Relaxed crystal structures

UTa3 (Fm-3m), relaxed in r2SCAN:
{"group": "Fm-3m", "cell": {"a": 6.721}, "sites": [["U", "4a", 0, 0, 0], ["Ta", "4b", 0.5, 0.5, 0.5], ["Ta", "8c", 0.25, 0.25, 0.25]]}

UNb3 (Fm-3m), relaxed in r2SCAN:
{"group": "Fm-3m", "cell": {"a": 6.707}, "sites": [["U", "4a", 0, 0, 0], ["Nb", "4b", 0.5, 0.5, 0.5], ["Nb", "8c", 0.25, 0.25, 0.25]]}
